Relaxed surfaces of CoAl3O6 (R3)

Miller indices refer to the conventional cell with roughly a = 4.8 Å, c = 13.0 Å. A slab's termination, or an adsorbate's site, needn't be the most stable one. Unless it was free, the lattice is the bulk crystal's, which may come from another functional.

A (0001) slab (9 Al, 3 Co and 18 O atoms), relaxed in r2SCAN+U with the first 12 atoms held:
30
Lattice="4.7639 0 0 -2.382 4.1257 0 0 0 26.653" pbc="T T F"
Al 0 0 10.978
Co 0 2.75 11.343
O 1.446 0.015 12.275
O 4.028 1.245 12.275
O 1.672 2.866 12.275
Al 2.382 1.375 13.088
Al 0 0 13.595
O 3.106 0.1 14.429
O 0.915 1.386 14.429
O 3.125 2.64 14.429
Al 0 2.75 15.31
Co 2.382 1.375 15.675
Co 0 0 7.38
O 1.649 0.049 7.935
O 3.897 1.404 7.935
O 1.6 2.673 7.935
Al 0 2.75 8.844
Al 2.382 1.375 9.139
O 0.742 1.467 10.075
O -1.483 2.749 10.075
O 0.74 4.035 10.075
O -0.72 1.468 16.607
O 1.471 2.768 16.607
O -0.751 4.015 16.607
Al 0 0 17.612
Al 0 2.75 17.897
O 0.699 1.332 18.745
O -1.578 2.854 18.745
O 0.879 4.065 18.745
Al 2.382 1.375 18.835

A (01-12) slab (9 Al, 3 Co and 18 O atoms), relaxed in r2SCAN+U with the first 10 atoms held:
30
Lattice="4.7639 0 0 0 5.132 0 0 0 23.1311" pbc="T T F"
O 3.125 1.209 10.493
O 4.028 3.775 10.516
Al 2.382 4.531 10.843
Al 0 2.012 10.873
O 0.915 0.537 11.552
O 1.446 3.115 11.555
Co 2.382 1.583 12.229
Al 0 4.222 12.275
O 4.054 2.432 12.632
O 3.106 4.979 12.638
O 1.635 0.772 7.049
O 0.78 3.318 7.02
Al 0.145 1.632 7.453
Al 2.256 4.238 7.476
O 3.837 0.176 7.945
O 3.322 2.738 7.952
Co 0.002 3.78 8.71
Al 2.413 1.293 8.76
O 0.739 2.049 9.179
O 1.676 4.618 9.179
O 1.634 1.569 13.932
O 0.747 4.15 13.964
Al 4.754 2.328 14.367
Al 2.415 4.914 14.398
O 3.83 0.927 15.096
O 3.319 3.44 15.087
Al 2.282 1.976 15.631
Co 0.102 4.515 15.66
O 1.67 0.28 16.053
O 0.793 2.839 16.057

A (10-14) slab (24 Al, 8 Co and 48 O atoms), relaxed in r2SCAN+U with the first 36 atoms held:
80
Lattice="8.4692 0 0 3.1097 7.8776 0 0 0 24.2434" pbc="T T F"
O 3.642 0.456 10.352
O 7.347 1.242 10.371
O 9.431 4.394 10.352
O 4.667 5.18 10.371
Al 5.425 0.81 10.635
Al 8.349 2.799 10.591
Al 2.746 4.749 10.635
Al 5.669 6.738 10.591
Al 5.238 3.564 11.088
Al 11.027 7.502 11.088
Co 2.299 1.564 11.155
Co 8.089 5.503 11.155
O 3.34 3.162 11.354
O 7.047 3.896 11.352
O 9.129 7.101 11.354
O 4.367 7.835 11.352
O 5.367 1.902 12.116
O 9.299 2.338 12.128
O 2.687 5.84 12.116
O 6.619 6.277 12.128
O 7.661 0.309 12.904
O 2.897 1.095 12.924
O 4.981 4.248 12.904
O 8.687 5.034 12.924
Al 3.899 2.653 13.144
Al 9.688 6.591 13.144
Al 0.976 0.664 13.188
Al 6.765 4.603 13.188
Al 9.257 3.417 13.641
Al 6.578 7.356 13.641
Co 6.319 1.418 13.708
Co 3.639 5.357 13.708
O 7.359 3.016 13.907
O 2.597 3.75 13.905
O 4.68 6.955 13.907
O 8.387 7.689 13.905
O 1.362 2.464 7.087
O 3.034 6.03 7.076
O 3.992 1.495 7.542
O 5.467 4.465 7.734
O 7.879 0.525 7.775
O 8.881 5.292 7.763
Al 1.114 1.03 7.991
Al 10.14 6.72 8.013
Al 4.362 3.06 8.138
Al 9.691 3.691 8.29
Al 7.17 4.793 8.261
O 5.198 7.407 8.448
Co 4.057 5.673 8.517
Al 3.869 0.083 8.554
Co 6.741 1.593 8.654
O 7.753 3.206 8.787
O 3.023 4.074 8.771
O 8.819 7.876 8.794
O 7.06 6.03 9.541
O 1.332 1.998 9.597
O 5.291 2.482 9.619
O 2.621 6.416 9.595
O 4.857 2.231 14.638
O 0.908 1.777 14.723
O 6.708 5.685 14.682
O 10.651 6.084 14.697
O 3.202 0.177 15.46
O 6.973 1.038 15.488
Al 7.765 2.657 15.603
O 9.017 4.065 15.566
Al 2.347 4.331 15.604
O 4.16 4.882 15.634
Al 5.204 6.453 15.83
Al 4.976 0.435 16.018
Al 10.633 7.331 16.011
Co 1.952 1.314 16.211
Al 4.819 3.104 16.293
Co 7.585 5.273 16.304
O 2.845 2.915 16.494
O 6.614 3.654 16.477
O 8.971 6.809 16.52
O 3.877 7.592 16.464
O 4.954 1.642 17.226
O 6.292 6.116 17.172

A (11-20) slab (15 Al, 5 Co and 30 O atoms), relaxed in r2SCAN+U with the first 16 atoms held:
50
Lattice="5.132 0 0 0.7097 6.9662 0 0 0 25.3986" pbc="T T F"
O 3.42 0.673 11.07
O 2.058 2.818 11.052
O 0.537 5.215 11.243
O 3.115 5.218 11.774
O 0.854 0.696 11.973
O 4.643 2.811 11.999
Al 4.223 1.052 12.709
Al 1.301 2.455 12.709
Al 4.531 4.505 12.709
Co 1.583 5.892 12.709
O 4.979 6.301 13.434
O 1.209 4.156 13.452
O 2.748 1.732 13.625
O 0.194 1.735 14.156
O 3.775 4.179 14.355
O 2.432 6.294 14.381
O 3.148 5.289 7.032
O 0.875 0.736 7.276
O 4.715 2.819 7.282
Al 4.397 4.463 7.937
Co 1.75 5.952 7.93
Al 4.342 1.096 8.025
Al 1.231 2.423 8.014
O 1.264 4.165 8.604
O 4.996 6.303 8.607
O 2.777 1.744 8.814
O 0.212 1.739 9.487
O 3.787 4.184 9.627
O 2.425 6.295 9.635
Co 3.797 2.417 10.346
Al 2.006 4.534 10.304
Al 4.248 5.937 10.293
Al 1.635 1.014 10.36
Al 1.566 1.022 15.134
Co 3.788 2.401 15.103
Al 2.035 4.525 15.075
Al 4.2 5.948 15.068
O 3.369 0.666 15.791
O 2.052 2.816 15.779
O 0.56 5.237 15.955
O 3.132 5.193 16.559
O 0.772 0.729 16.816
O 4.629 2.795 16.863
Al 4.632 4.556 17.412
Co 1.512 5.875 17.429
Al 4.021 0.997 17.469
Al 1.467 2.504 17.494
O 4.993 6.282 18.126
O 1.127 4.151 18.165
O 2.728 1.717 18.366
